Relaxed point defects in La2FeCrO6 (P21/c)

Each is one defect in a periodic cell, named by the atoms that it adds and removes. Nearby atoms may have rearranged, and its site needn't be the most stable one. Unless it was free, the lattice is the bulk crystal's, which may come from another functional.

One O vacancy (Cr8Fe8La16O47), relaxed in r2SCAN+U:
79
Lattice="7.8249 -5.5398 5.5413 -15.6497 0 -11.0827 7.8317 5.5398 -5.5374" pbc="T T T"
O -7.517 3.966 -15.036
La -5.858 2.791 -13.693
O -8.168 1.62 -12.634
O -4.237 4.31 -12.313
O -5.851 2.33 -11.177
Fe -7.815 2.771 -11.08
Cr -3.927 2.776 -11.082
La -5.851 -0.053 -10.904
La -13.656 -0.022 -10.927
O -2.029 3.219 -10.938
O -8.107 1.183 -9.883
O -3.621 1.218 -9.853
O -0.282 1.266 -9.827
O -7.507 -1.571 -9.497
O -4.237 -1.553 -9.524
O -12.032 -1.543 -9.534
La -2.016 2.697 -8.461
O 2.003 0.413 -8.394
Cr -11.724 -0.006 -8.312
Fe -7.825 0.003 -8.289
Cr -3.907 -0.016 -8.313
Fe 0.015 0.011 -8.308
O -5.837 0.397 -8.349
O -9.793 -0.412 -8.202
O -1.973 -0.4 -8.244
La -5.864 -2.74 -8.094
La 2.047 2.772 -8.119
O -3.623 1.523 -7.065
O -0.298 1.559 -7.101
O 4.197 1.569 -7.099
O -4.189 -1.247 -6.772
O 3.612 4.32 -6.76
O 0.318 -1.184 -6.728
O -7.519 -1.117 -6.628
La -1.937 0.027 -5.694
La 5.855 0.023 -5.687
Fe -7.825 -2.768 -5.567
O 1.998 2.361 -5.624
Fe 0.014 2.763 -5.551
O -5.795 -3.171 -5.541
Cr -3.885 -2.775 -5.521
La -5.771 0.06 -5.458
Cr 3.925 2.778 -5.526
Fe 7.825 2.782 -5.539
O 5.856 3.195 -5.455
O -1.962 -2.343 -5.433
La 1.971 -0.03 -5.371
O 7.574 1.146 -4.397
O -0.278 1.192 -4.361
O -3.56 -4.327 -4.312
O 4.228 1.234 -4.311
O -4.207 -1.553 -3.987
O 0.321 -1.568 -3.959
O 3.555 -1.536 -4
La -1.951 -2.799 -2.93
O 9.81 0.359 -2.935
La 5.867 2.747 -2.922
O 5.878 -0.463 -2.767
Cr -3.906 -0.007 -2.781
Fe 0.003 0.008 -2.769
Cr 3.929 -0.004 -2.78
Fe 7.861 -0.021 -2.816
O 1.998 0.426 -2.808
O -1.981 -0.417 -2.709
La 1.957 -2.729 -2.611
O -0.269 -3.921 -1.601
O 4.254 1.527 -1.535
O 12.044 1.543 -1.548
O 8.193 -1.266 -1.297
O 0.3 -1.171 -1.178
O 3.641 -1.225 -1.235
La 5.886 0.054 -0.192
La 13.714 0.075 -0.166
O 1.999 -3.123 -0.075
Cr 3.936 -2.748 0.001
O 5.868 -2.346 0.064
O 4.235 -4.306 1.22
La 5.852 -2.807 2.603
O 7.475 -3.982 3.919
